Relaxed structures from a DFT study of these cases:
- a Si dangling bond (backed by two Si and one O) with added H near the interface of HfO2/nitrided SiO2 on Si(001)
- a Si dangling bond (backed by two Si and one O) near the interface of HfO2/nitrided SiO2 on Si(001)

They can include metastable forms and reference structures, such as a clean host or a free molecule. Learned potentials proposed many of the starting structures, and made any amorphous part.

A periodic cell (H5Hf33N8O122Si124, charge +1), relaxed in r2SCAN:
292
Lattice="10.8885 0 0 0 10.8885 0 0.129 1.8907 38.3862" pbc="T T T"
O 0.233 6.107 0.001
O 2.248 8.241 0.043
Si 1.673 2.229 0.234
Si 6.526 1.257 0.274
Si 9.956 4.98 0.33
Si 7.02 7.469 0.3
Si 9.157 9.774 0.312
Si 4.719 10.556 0.386
Si 3.856 4.443 0.493
Si 1.223 7.166 0.789
Si 2.817 0.551 1.48
Si 5.545 3.146 1.49
Si 0.053 3.26 1.616
Si 8.229 5.954 1.617
Si 5.487 8.693 1.625
Si 8.122 0.418 1.761
Si 10.769 8.748 1.751
Si 2.727 5.863 1.967
Si 6.857 4.544 2.917
Si 1.416 10.109 2.919
Si 4.124 1.864 2.95
Si 9.557 1.871 2.956
Si 9.455 7.334 3.094
Si 4.145 7.356 3.051
Si 6.801 9.95 3.133
Si 1.318 4.498 3.185
Si 0.06 0.537 4.333
Si 8.195 3.224 4.341
Si 5.525 5.952 4.339
Si 2.746 8.729 4.346
Si 5.431 0.501 4.38
Si 2.758 3.135 4.402
Si 10.835 5.946 4.419
Si 8.155 8.65 4.503
Si 6.823 1.87 5.712
Si 4.149 4.537 5.657
Si 1.341 7.369 5.681
Si 9.581 10.057 5.724
Si 1.387 1.833 5.791
Si 9.506 4.576 5.781
Si 6.826 7.269 5.827
Si 4.076 10.061 5.774
Si 2.548 5.75 6.863
Si 8.211 0.533 7.071
Si 5.477 3.228 7.101
Si 10.895 3.215 7.12
Si 5.51 8.742 7.115
Si 10.902 8.688 7.11
Si 2.741 0.501 7.17
Si 8.197 5.938 7.179
H 3.646 6.527 7.704
Si 4.118 1.891 8.495
Si 9.522 1.866 8.484
Si 1.365 4.573 8.502
Si 6.809 4.589 8.489
Si 9.589 7.313 8.509
Si 1.357 10.028 8.482
Si 6.886 10.089 8.491
Si 4.328 7.539 8.724
Si 10.896 0.512 9.832
Si 8.186 3.259 9.839
Si 8.216 8.675 9.847
Si 5.498 0.552 9.857
Si 2.776 3.272 9.866
Si 5.521 5.925 9.935
Si 0.085 5.976 9.895
Si 2.665 8.673 9.877
Si 4.086 10.029 11.127
Si 1.354 1.913 11.163
Si 6.818 1.975 11.239
Si 9.591 4.581 11.198
Si 6.905 7.288 11.241
Si 9.591 10.008 11.21
Si 4.082 4.647 11.308
Si 1.468 7.268 11.347
Si 2.72 11.416 12.434
Si 5.376 8.589 12.453
Si 8.22 11.447 12.453
Si 10.929 3.253 12.606
Si 8.302 5.937 12.604
Si 0.075 8.654 12.619
Si 5.459 3.342 12.679
Si 2.839 5.969 12.842
Si 6.716 10.095 13.554
Si 3.982 1.901 13.831
Si 9.547 1.816 13.904
Si 1.455 10.062 13.877
Si 9.655 7.296 14.028
Si 1.364 4.583 14.12
Si 6.881 4.712 14.068
Si 4.318 7.341 14.216
Si 7.83 8.52 14.747
Si 5.213 11.196 14.95
Si 8.373 3.343 15.236
Si 0.214 11.523 15.221
Si 2.418 2.854 15.323
Si 3.045 9.027 15.259
Si 6.5 6.721 15.369
Si 10.601 5.621 15.516
O 9.51 4.435 15.564
O 4.178 10.146 15.65
O 1.278 1.747 15.798
O 6.021 1.076 16.093
H 7.971 9.175 16.05
O 10.365 10.698 16.417
H 3.112 3.345 16.532
O 2.279 8.607 16.63
O 7.894 2.751 16.674
O 7.281 6.721 16.889
O 10.777 5.867 17.124
Si 7.025 1.513 17.256
O 7.991 11.149 17.564
Si 9.409 10.373 17.678
O 2.272 6.287 17.794
O 4.46 7.812 17.816
O 9.246 8.737 17.806
Si 2.827 7.792 17.941
Si 7.98 7.721 18.032
O 6.06 1.999 18.447
Si 0.879 5.694 18.412
O 6.812 8.748 18.462
O 1.42 4.166 18.774
O 4.216 3.939 18.854
O 10.101 11.017 18.992
Si 5.418 8.223 19.067
Si 5.643 3.294 19.307
O 8.293 6.723 19.308
N 2.399 8.336 19.454
N 6.898 4.332 19.578
Si 2.802 4.219 19.653
O 0.268 6.402 19.741
O 2.721 11.076 19.845
O 5.724 6.88 19.934
O 4.824 9.422 19.954
Si 7.023 5.918 20.077
Si 3.222 9.581 20.233
O 8.391 1.905 20.29
Si 9.586 11.756 20.329
O 2.801 5.539 20.549
O 2.845 2.899 20.681
O 0.083 1.69 20.899
O 5.481 2.688 20.917
O 9.789 4.228 21.102
Hf 1.812 7.28 21.213
O 9.4 10.591 21.42
Hf 7.744 3.531 21.45
Hf 9.751 6.333 21.521
O 10.78 8.259 21.601
Hf 1.932 11.531 21.587
Si 4.081 2.765 21.744
N 7.58 5.693 21.679
Si 10.606 3.031 21.875
N 2.692 9.436 21.866
O 8.338 8.208 21.964
Si 9.588 9.199 22.181
O 0.656 5.881 22.316
O 3.602 1.398 22.492
O 1.077 3.318 22.63
O 9.328 2.496 22.727
O 4.083 3.98 22.81
O 2.994 6.741 22.87
O 5.481 8.164 23.036
Hf 7.117 7.145 23.256
O 7.007 3.402 23.389
Hf 2.154 4.937 23.434
O 1.358 11.304 23.502
O 9.231 6.339 23.658
Hf 3.651 8.531 23.677
O 9.7 9.587 23.755
O 1.453 8.365 24.308
Hf 8.362 2.299 24.544
Hf 3.074 1.269 24.59
O 4.941 2.112 24.627
Hf 5.354 4.126 24.557
O 6.387 5.881 24.762
O 7.102 11.569 24.757
Hf 0.565 9.99 24.948
O 2.051 3.018 25.045
O 1.085 5.642 24.993
O 3.596 10.272 25.032
O 3.613 4.923 25.147
O 7.505 8.291 25.056
O 9.818 11.831 25.073
O 9.912 3.656 25.174
Hf 9.94 5.643 25.35
Hf 8.312 10.095 25.346
O 3.748 7.645 25.512
Hf 0.331 2.289 25.961
Hf 1.946 7.232 26.008
O 1.498 11.499 26.008
O 9.948 9.483 26.294
O 7.716 2.584 26.436
Hf 5.778 1.413 26.475
Hf 6.919 6.857 26.545
O 5.334 3.593 26.62
O 8.488 5.727 26.639
O 3.657 1.614 26.7
Hf 3.219 3.784 26.846
O 1.432 9.069 26.757
O 10.868 6.698 27.049
Hf 3.066 10.394 27.196
O 5.585 8.192 27.331
O 7.7 10.891 27.273
O 10.226 1.801 27.623
O 1.398 3.233 27.587
O 2.621 5.936 27.641
O 5.097 10.635 27.558
O 5.845 5.764 27.92
O 8.097 8.209 28
Hf 10.085 8.489 27.994
Hf 8.29 1.815 28.264
O 6.213 1.952 28.426
Hf 6.57 9.552 28.534
Hf 4.39 7.174 28.614
O 3.086 8.791 28.634
O 1.923 11.228 28.665
O 3.876 3.812 28.841
Hf 5.929 3.916 28.805
Hf 0.897 5.739 28.864
Hf 0.723 1.967 29.188
O 7.92 3.608 29.325
O 10.311 10.027 29.262
O 0.558 7.677 29.36
O 10.698 4.089 29.511
O 5.612 8.313 29.836
Hf 1.525 9.591 29.929
O 9.526 1.706 29.979
O 4.633 6.048 30.324
O 7.373 10.479 30.274
O 2.052 5.671 30.37
O 1.982 2.875 30.593
Hf 3.415 4.373 30.795
O 5.516 3.58 30.891
Hf 9.292 3.702 30.883
O 0.844 11.603 30.933
O 8.807 5.599 31.125
O 3.008 9.777 31.172
Hf 9.719 10.914 31.204
O 0.168 9.277 31.645
Hf 5.47 7.459 31.719
Si 6.696 10.656 31.847
Si 6.034 2.657 32.148
N 5.543 11.945 32.054
O 7.719 2.766 32.301
O 0.143 4.111 32.332
Hf 1.177 2.256 32.382
N 5.712 9.373 32.381
Si 8.461 6.389 32.498
O 9.103 7.897 32.537
N 10.115 1.716 32.602
O 6.883 6.478 32.641
O 0.541 6.681 32.6
Hf 3.998 10.46 32.641
Si 10.702 8.135 32.721
N 8.16 10.971 32.659
O 3.072 3.856 32.814
O 3.983 6.948 32.885
Si 8.581 12.479 33.278
Si 10.878 5.353 33.356
O 5.564 3.422 33.504
O 2.593 12.041 33.483
O 9.282 5.571 33.66
O 2.931 9.491 34.023
Si 4.131 3.87 34.072
O 0.313 8.656 34.166
Si 3.959 6.791 34.481
O 0.713 5.049 34.78
Si 1.813 8.623 34.776
O 8.27 1.889 34.867
O 1.027 2.508 34.854
O 4.245 5.253 34.866
Si 2.486 1.746 35.004
O 2.473 7.162 35.016
O 3.657 2.813 35.216
O 5.128 7.686 35.206
Si 0.433 3.785 35.743
O 9.735 3.715 35.979
O 1.595 9.247 36.245
Si 8.675 2.532 36.305
O 2.505 11.666 36.26
O 4.249 9.708 36.641
Si 5.134 8.348 36.671
Si 2.727 10.192 36.864
O 7.389 3.107 37.146
O 1.206 3.725 37.149
O 6.584 8.738 37.277
O 9.548 12.405 37.256
H 9.578 6.36 37.418
H 4.631 12.091 37.356
O 4.471 7.266 37.66
O 2.911 5.265 38.276
O 8.253 10.481 38.264

A periodic cell (H5Hf33N8O122Si124, charge +1), relaxed in r2SCAN:
292
Lattice="10.8885 0 0 0 10.8885 0 0.129 1.8907 38.3862" pbc="T T T"
O 0.254 6.117 0
O 2.281 8.238 0.042
Si 1.687 2.247 0.234
Si 6.54 1.271 0.273
Si 9.977 4.993 0.337
Si 7.035 7.48 0.299
Si 9.172 9.786 0.305
Si 4.729 10.576 0.394
Si 3.865 4.464 0.489
Si 1.246 7.175 0.788
Si 2.834 0.582 1.493
Si 5.564 3.172 1.474
Si 0.076 3.278 1.627
Si 8.254 5.975 1.622
Si 5.496 8.703 1.62
Si 10.79 8.764 1.739
Si 8.142 0.433 1.755
Si 2.738 5.869 1.977
Si 6.878 4.558 2.909
Si 1.431 10.125 2.915
Si 4.135 1.922 2.952
Si 9.576 1.884 2.957
Si 9.492 7.35 3.097
Si 4.158 7.367 3.051
Si 6.814 9.964 3.119
Si 1.333 4.514 3.207
Si 5.454 0.544 4.344
Si 0.082 0.554 4.334
Si 8.216 3.242 4.337
Si 5.531 5.946 4.329
Si 2.744 8.729 4.341
Si 2.787 3.185 4.444
Si 10.869 5.971 4.445
Si 8.182 8.674 4.488
Si 6.843 1.885 5.702
Si 4.163 4.596 5.718
Si 1.39 7.361 5.725
Si 4.072 10.114 5.714
Si 9.605 10.07 5.722
Si 1.408 1.845 5.798
Si 9.528 4.587 5.784
Si 6.87 7.241 5.788
Si 5.673 8.895 6.919
Si 2.741 5.936 7.034
Si 8.248 0.565 7.059
Si 0.04 3.239 7.129
Si 5.491 3.224 7.094
Si 0.024 8.687 7.103
Si 2.748 0.495 7.182
Si 8.207 5.929 7.195
H 4.769 8.255 8.058
Si 4.121 1.895 8.493
Si 9.552 1.885 8.486
Si 1.409 4.61 8.483
Si 6.814 4.566 8.493
Si 9.602 7.309 8.509
Si 1.359 10.009 8.492
Si 6.929 10.125 8.485
Si 3.893 7.083 8.697
Si 5.486 0.538 9.847
Si 10.894 0.499 9.833
Si 8.189 3.244 9.846
Si 8.207 8.657 9.835
Si 2.76 3.26 9.865
Si 5.478 5.87 9.919
Si 0.085 5.957 9.897
Si 2.63 8.629 9.902
Si 4.075 9.993 11.106
Si 1.344 1.9 11.165
Si 6.81 1.955 11.237
Si 9.582 4.573 11.201
Si 6.853 7.275 11.203
Si 9.576 9.994 11.207
Si 4.069 4.6 11.328
Si 1.423 7.254 11.38
Si 5.357 8.571 12.449
Si 2.713 11.389 12.418
Si 8.208 11.43 12.451
Si 10.918 3.242 12.61
Si 8.268 5.932 12.58
Si 10.928 8.642 12.641
Si 5.451 3.309 12.695
Si 2.823 5.947 12.843
Si 6.701 10.077 13.548
Si 3.966 1.868 13.832
Si 9.535 1.8 13.901
Si 1.443 10.05 13.874
Si 9.616 7.277 14.03
Si 1.353 4.567 14.127
Si 6.871 4.701 14.063
Si 4.299 7.318 14.214
Si 7.801 8.505 14.755
Si 5.197 11.168 14.952
Si 8.361 3.328 15.229
Si 0.204 11.511 15.22
Si 2.408 2.834 15.324
Si 3.027 9.004 15.255
Si 6.479 6.703 15.372
Si 10.585 5.604 15.518
O 9.504 4.409 15.572
O 4.167 10.114 15.649
O 1.264 1.735 15.804
O 6.001 1.042 16.102
H 7.939 9.163 16.057
O 10.354 10.683 16.414
H 3.112 3.321 16.529
O 2.261 8.588 16.628
O 7.866 2.737 16.662
O 7.268 6.703 16.89
O 10.765 5.857 17.124
Si 7.008 1.496 17.255
O 7.984 11.141 17.567
Si 9.399 10.362 17.678
O 2.262 6.273 17.797
O 4.447 7.799 17.814
O 9.235 8.726 17.803
Si 2.815 7.778 17.94
Si 7.968 7.71 18.029
O 6.05 1.99 18.448
Si 0.867 5.683 18.413
O 6.8 8.737 18.456
O 1.409 4.155 18.777
O 4.208 3.932 18.855
O 10.095 11.006 18.99
Si 5.407 8.212 19.063
Si 5.636 3.287 19.307
O 8.283 6.716 19.306
N 2.388 8.327 19.452
N 6.891 4.325 19.577
Si 2.794 4.21 19.654
O 0.258 6.393 19.741
O 2.712 11.068 19.841
O 5.714 6.871 19.933
O 4.814 9.413 19.949
Si 7.015 5.911 20.076
Si 3.213 9.572 20.229
O 8.387 1.898 20.289
Si 9.582 11.748 20.327
O 2.792 5.53 20.551
O 2.84 2.89 20.681
O 0.078 1.683 20.896
O 5.476 2.681 20.917
O 9.783 4.222 21.101
Hf 1.806 7.273 21.214
Hf 7.739 3.523 21.449
O 9.396 10.584 21.419
Hf 9.745 6.326 21.52
O 10.776 8.252 21.601
Hf 1.929 11.526 21.586
Si 4.077 2.759 21.744
N 7.574 5.687 21.678
Si 10.602 3.024 21.873
N 2.687 9.429 21.864
O 8.334 8.202 21.963
Si 9.584 9.193 22.181
O 0.649 5.875 22.318
O 3.599 1.391 22.491
O 1.072 3.312 22.628
O 9.324 2.489 22.725
O 4.078 3.975 22.809
O 2.989 6.735 22.87
O 5.477 8.159 23.034
Hf 7.112 7.14 23.255
O 7.005 3.397 23.389
Hf 2.149 4.93 23.434
O 1.355 11.3 23.501
O 9.226 6.334 23.658
Hf 3.647 8.526 23.675
O 9.698 9.583 23.755
O 1.45 8.361 24.307
Hf 8.361 2.297 24.544
Hf 3.072 1.266 24.588
O 4.939 2.109 24.625
Hf 5.351 4.123 24.555
O 6.384 5.878 24.763
O 7.101 11.566 24.757
Hf 0.563 9.987 24.947
O 2.049 3.015 25.042
O 1.083 5.638 24.994
O 3.592 10.268 25.031
O 3.611 4.92 25.146
O 7.502 8.288 25.055
O 9.816 11.828 25.073
O 9.91 3.653 25.173
Hf 9.937 5.64 25.35
Hf 8.31 10.092 25.344
O 3.746 7.642 25.51
Hf 0.33 2.286 25.96
Hf 1.944 7.229 26.007
O 1.497 11.497 26.006
O 9.946 9.481 26.294
O 7.716 2.58 26.437
Hf 5.778 1.411 26.474
Hf 6.917 6.855 26.544
O 5.334 3.591 26.618
O 8.486 5.724 26.639
O 3.656 1.612 26.698
Hf 3.219 3.781 26.845
O 1.431 9.067 26.756
O 10.866 6.697 27.05
Hf 3.065 10.392 27.195
O 5.584 8.191 27.331
O 7.7 10.889 27.273
O 10.226 1.799 27.623
O 1.399 3.229 27.585
O 2.619 5.936 27.641
O 5.096 10.633 27.556
O 5.843 5.763 27.92
O 8.096 8.208 27.999
Hf 10.085 8.489 27.995
Hf 8.29 1.811 28.265
O 6.213 1.95 28.426
Hf 6.57 9.551 28.532
Hf 4.39 7.174 28.614
O 3.086 8.791 28.634
O 1.922 11.228 28.663
O 3.877 3.814 28.84
Hf 5.931 3.914 28.802
Hf 0.897 5.742 28.865
Hf 0.724 1.968 29.188
O 7.922 3.607 29.324
O 10.311 10.027 29.264
O 0.559 7.678 29.361
O 10.701 4.09 29.51
O 5.612 8.314 29.835
Hf 1.527 9.593 29.929
O 9.528 1.707 29.979
O 4.633 6.052 30.326
O 7.374 10.484 30.271
O 2.053 5.672 30.37
O 1.985 2.877 30.593
Hf 3.417 4.375 30.794
O 5.519 3.584 30.888
Hf 9.295 3.705 30.881
O 0.847 11.605 30.933
O 8.813 5.604 31.122
O 3.013 9.784 31.168
Hf 9.723 10.916 31.205
O 0.175 9.281 31.649
Hf 5.474 7.462 31.719
Si 6.699 10.66 31.845
Si 6.039 2.662 32.146
N 5.546 11.95 32.053
O 7.723 2.77 32.299
O 0.148 4.114 32.331
Hf 1.181 2.26 32.382
N 5.715 9.377 32.379
Si 8.467 6.394 32.496
O 9.11 7.902 32.537
N 10.119 1.718 32.602
O 6.889 6.483 32.637
O 0.547 6.685 32.599
Hf 4.001 10.466 32.639
Si 10.708 8.139 32.724
N 8.163 10.976 32.658
O 3.078 3.861 32.814
O 3.989 6.953 32.888
Si 8.585 12.483 33.276
Si 10.884 5.357 33.354
O 5.57 3.429 33.502
O 2.596 12.047 33.486
O 9.287 5.575 33.657
O 2.934 9.494 34.017
Si 4.138 3.876 34.071
O 0.319 8.656 34.171
Si 3.968 6.797 34.484
O 0.72 5.058 34.779
Si 1.82 8.628 34.778
O 8.276 1.898 34.864
O 1.033 2.518 34.857
O 4.254 5.259 34.867
Si 2.491 1.754 35.005
O 2.483 7.168 35.021
O 3.665 2.819 35.215
O 5.139 7.691 35.208
Si 0.44 3.796 35.745
O 9.742 3.726 35.976
O 1.611 9.258 36.245
Si 8.684 2.542 36.301
O 2.509 11.678 36.264
O 4.27 9.733 36.62
Si 5.145 8.366 36.666
Si 2.745 10.202 36.859
O 7.398 3.115 37.144
O 1.211 3.741 37.153
O 9.56 12.414 37.249
O 6.596 8.742 37.279
H 9.597 6.366 37.428
H 4.626 12.119 37.365
O 4.46 7.304 37.661
O 2.926 5.28 38.269
O 8.262 10.496 38.26

A periodic cell (H5Hf33N8O122Si124, charge +1), relaxed in r2SCAN:
292
Lattice="10.8885 0 0 0 10.8885 0 0.129 1.8907 38.3862" pbc="T T T"
O 2.257 8.25 0.032
Si 1.674 2.252 0.229
Si 6.531 1.272 0.271
Si 9.965 4.996 0.33
Si 7.021 7.482 0.299
Si 9.16 9.786 0.308
Si 4.72 10.577 0.392
Si 3.858 4.464 0.484
Si 1.23 7.18 0.781
Si 2.819 0.583 1.486
Si 5.551 3.168 1.476
Si 0.063 3.281 1.622
Si 8.239 5.972 1.616
Si 5.484 8.706 1.62
Si 10.773 8.763 1.741
Si 8.129 0.433 1.756
Si 2.73 5.879 1.964
Si 6.865 4.557 2.908
Si 1.415 10.127 2.909
Si 4.123 1.914 2.952
Si 9.563 1.887 2.952
Si 4.146 7.371 3.051
Si 9.467 7.351 3.094
Si 6.803 9.964 3.121
Si 1.326 4.521 3.193
Si 0.065 0.556 4.33
Si 8.201 3.238 4.336
Si 5.532 5.957 4.329
Si 2.731 8.74 4.335
Si 5.434 0.532 4.35
Si 2.778 3.192 4.432
Si 10.848 5.969 4.426
Si 8.159 8.666 4.492
Si 6.828 1.874 5.7
Si 4.156 4.607 5.704
Si 1.368 7.36 5.699
Si 4.067 10.098 5.725
Si 9.581 10.069 5.715
Si 1.392 1.861 5.782
Si 9.512 4.591 5.774
Si 6.823 7.281 5.805
Si 2.72 5.933 7.019
Si 8.199 0.524 7.068
Si 5.473 3.224 7.084
Si 10.911 3.241 7.12
Si 10.904 8.694 7.09
Si 5.472 8.751 7.059
Si 2.733 0.511 7.154
Si 8.197 5.955 7.169
Si 3.881 7.533 8.246
Si 4.117 1.889 8.484
Si 9.534 1.865 8.464
Si 6.858 4.533 8.461
Si 1.401 4.614 8.47
Si 9.601 7.313 8.497
Si 1.33 10.052 8.472
Si 6.854 10.064 8.474
H 4.88 6.777 9.225
Si 5.494 0.543 9.843
Si 10.881 0.517 9.827
Si 8.215 3.229 9.844
Si 2.758 3.26 9.843
Si 2.643 8.685 9.841
Si 8.211 8.662 9.823
Si 0.091 5.963 9.881
Si 5.679 5.704 10.092
Si 4.087 10.004 11.092
Si 1.355 1.898 11.158
Si 6.823 1.952 11.231
Si 9.607 4.57 11.195
Si 9.587 9.993 11.198
Si 4.054 4.581 11.338
Si 1.468 7.262 11.322
Si 6.935 7.28 11.258
Si 5.364 8.564 12.434
Si 2.725 11.387 12.414
Si 8.219 11.425 12.449
Si 0.049 3.238 12.606
Si 8.323 5.914 12.616
Si 0.08 8.639 12.609
Si 5.472 3.302 12.696
Si 2.837 5.965 12.836
Si 6.711 10.068 13.538
Si 3.978 1.864 13.829
Si 9.547 1.8 13.896
Si 1.457 10.049 13.869
Si 9.667 7.284 14.031
Si 1.371 4.569 14.118
Si 6.888 4.696 14.07
Si 4.319 7.325 14.209
Si 7.832 8.502 14.738
Si 5.215 11.166 14.948
Si 8.38 3.326 15.233
Si 0.215 11.509 15.215
Si 2.423 2.835 15.318
Si 3.043 9.007 15.252
Si 6.503 6.705 15.365
Si 10.609 5.604 15.518
O 9.522 4.413 15.56
O 4.181 10.119 15.653
O 1.277 1.735 15.793
H 7.966 9.167 16.038
O 6.03 1.048 16.084
O 10.367 10.683 16.411
H 3.123 3.32 16.526
O 2.275 8.583 16.62
O 7.895 2.734 16.669
O 7.285 6.707 16.884
O 10.777 5.851 17.125
Si 7.026 1.496 17.251
O 7.994 11.135 17.564
Si 9.412 10.36 17.675
O 2.273 6.268 17.791
O 4.459 7.795 17.808
O 9.247 8.724 17.799
Si 2.826 7.773 17.935
Si 7.981 7.708 18.028
O 6.058 1.987 18.438
Si 0.879 5.678 18.412
O 6.811 8.734 18.453
O 1.42 4.149 18.773
O 4.218 3.926 18.851
O 10.107 11.007 18.986
Si 5.417 8.208 19.059
Si 5.646 3.281 19.303
O 8.293 6.711 19.303
N 2.397 8.322 19.445
Si 2.804 4.205 19.65
N 6.901 4.319 19.573
O 0.269 6.388 19.739
O 2.72 11.064 19.833
O 5.724 6.866 19.927
O 4.823 9.408 19.944
Si 7.024 5.905 20.073
Si 3.22 9.568 20.222
O 8.393 1.895 20.285
Si 9.588 11.745 20.324
O 2.801 5.526 20.545
O 2.848 2.884 20.676
O 0.084 1.678 20.897
O 5.483 2.674 20.913
O 9.79 4.217 21.102
Hf 1.812 7.268 21.208
Hf 7.747 3.519 21.449
O 9.396 10.577 21.409
Hf 9.751 6.321 21.521
O 10.781 8.248 21.595
Hf 1.936 11.52 21.579
Si 4.084 2.753 21.74
N 7.579 5.681 21.675
Si 10.608 3.018 21.875
N 2.692 9.425 21.856
O 8.34 8.195 21.959
Si 9.589 9.189 22.174
O 0.656 5.872 22.314
O 3.605 1.385 22.486
O 1.081 3.309 22.625
O 9.329 2.484 22.727
O 4.083 3.97 22.803
O 2.995 6.731 22.864
O 5.482 8.157 23.028
Hf 7.115 7.136 23.252
O 7.011 3.393 23.39
Hf 2.154 4.927 23.431
O 1.359 11.297 23.493
O 9.231 6.328 23.655
Hf 3.652 8.524 23.669
O 9.702 9.582 23.747
O 1.452 8.359 24.298
Hf 8.366 2.294 24.55
Hf 5.353 4.118 24.549
Hf 3.072 1.264 24.583
O 4.941 2.105 24.62
O 6.386 5.873 24.757
O 7.104 11.562 24.751
Hf 0.566 9.986 24.94
O 2.045 3.011 25.043
O 1.086 5.635 24.991
O 7.508 8.281 25.049
O 3.591 10.266 25.023
O 3.613 4.911 25.142
O 9.82 11.824 25.073
O 9.914 3.649 25.177
Hf 8.313 10.086 25.335
Hf 9.941 5.638 25.35
O 3.748 7.637 25.499
Hf 0.329 2.281 25.972
Hf 1.945 7.231 25.998
O 1.498 11.495 26.001
O 9.949 9.478 26.287
O 7.724 2.558 26.448
Hf 5.784 1.405 26.467
Hf 6.92 6.849 26.54
O 5.338 3.585 26.613
O 8.488 5.716 26.636
O 3.657 1.611 26.693
O 1.436 9.068 26.745
Hf 3.217 3.769 26.839
O 10.868 6.705 27.041
Hf 3.064 10.393 27.189
O 5.583 8.184 27.316
O 7.704 10.875 27.263
O 5.097 10.627 27.539
O 10.221 1.791 27.636
O 1.401 3.219 27.588
O 2.626 5.938 27.634
O 5.841 5.758 27.912
O 8.097 8.201 27.994
Hf 10.083 8.498 27.993
Hf 8.291 1.778 28.282
O 6.213 1.938 28.424
Hf 6.566 9.544 28.519
Hf 4.388 7.169 28.602
O 3.088 8.792 28.624
O 1.923 11.232 28.659
O 3.873 3.801 28.836
Hf 5.922 3.904 28.785
Hf 0.907 5.759 28.858
Hf 0.727 1.966 29.198
O 7.921 3.613 29.285
O 10.308 10.037 29.261
O 0.563 7.689 29.353
O 10.686 4.13 29.481
O 5.611 8.31 29.822
Hf 1.53 9.595 29.926
O 9.541 1.731 30.016
O 7.353 10.507 30.239
O 4.622 6.053 30.317
O 2.053 5.67 30.37
O 1.959 2.891 30.599
Hf 9.262 3.768 30.82
Hf 3.416 4.37 30.792
O 5.546 3.594 30.878
O 0.862 11.596 30.933
O 8.779 5.653 31.099
O 3.018 9.782 31.159
Hf 9.738 10.909 31.229
O 0.182 9.261 31.639
Hf 5.452 7.471 31.709
Si 6.687 10.672 31.818
N 5.547 11.967 32.043
Si 6.069 2.671 32.137
O 7.765 2.76 32.29
O 10.965 4.07 32.328
Hf 1.164 2.236 32.398
N 5.707 9.388 32.354
Si 8.441 6.418 32.492
O 9.101 7.916 32.544
O 6.866 6.503 32.639
O 0.513 6.652 32.568
Hf 3.999 10.476 32.632
N 8.146 10.965 32.638
Si 10.707 8.12 32.712
N 10.166 12.48 32.704
O 3.101 3.869 32.809
O 3.975 6.959 32.885
Si 10.842 5.334 33.337
Si 8.595 12.448 33.293
O 5.603 3.448 33.489
O 2.613 12.051 33.483
O 9.25 5.572 33.64
O 2.935 9.489 34.002
Si 4.166 3.882 34.061
O 0.328 8.624 34.157
Si 3.972 6.799 34.482
O 1.063 2.534 34.849
O 0.693 5.056 34.757
Si 1.825 8.624 34.77
O 8.247 1.876 34.87
O 4.271 5.263 34.862
Si 2.516 1.764 35.001
O 2.491 7.168 35.031
O 3.701 2.818 35.203
O 5.142 7.7 35.199
Si 0.435 3.796 35.733
O 9.735 3.704 35.949
O 1.6 9.273 36.226
Si 8.672 2.531 36.297
O 2.52 11.689 36.259
O 4.257 9.727 36.622
Si 5.14 8.366 36.662
Si 2.735 10.209 36.853
O 7.394 3.117 37.143
O 1.198 3.756 37.144
O 6.589 8.749 37.275
O 9.553 12.413 37.251
H 9.586 6.366 37.421
H 4.623 12.117 37.363
O 4.465 7.29 37.65
O 2.914 5.284 38.266
O 8.249 10.498 38.26
O 0.37 8.012 38.377
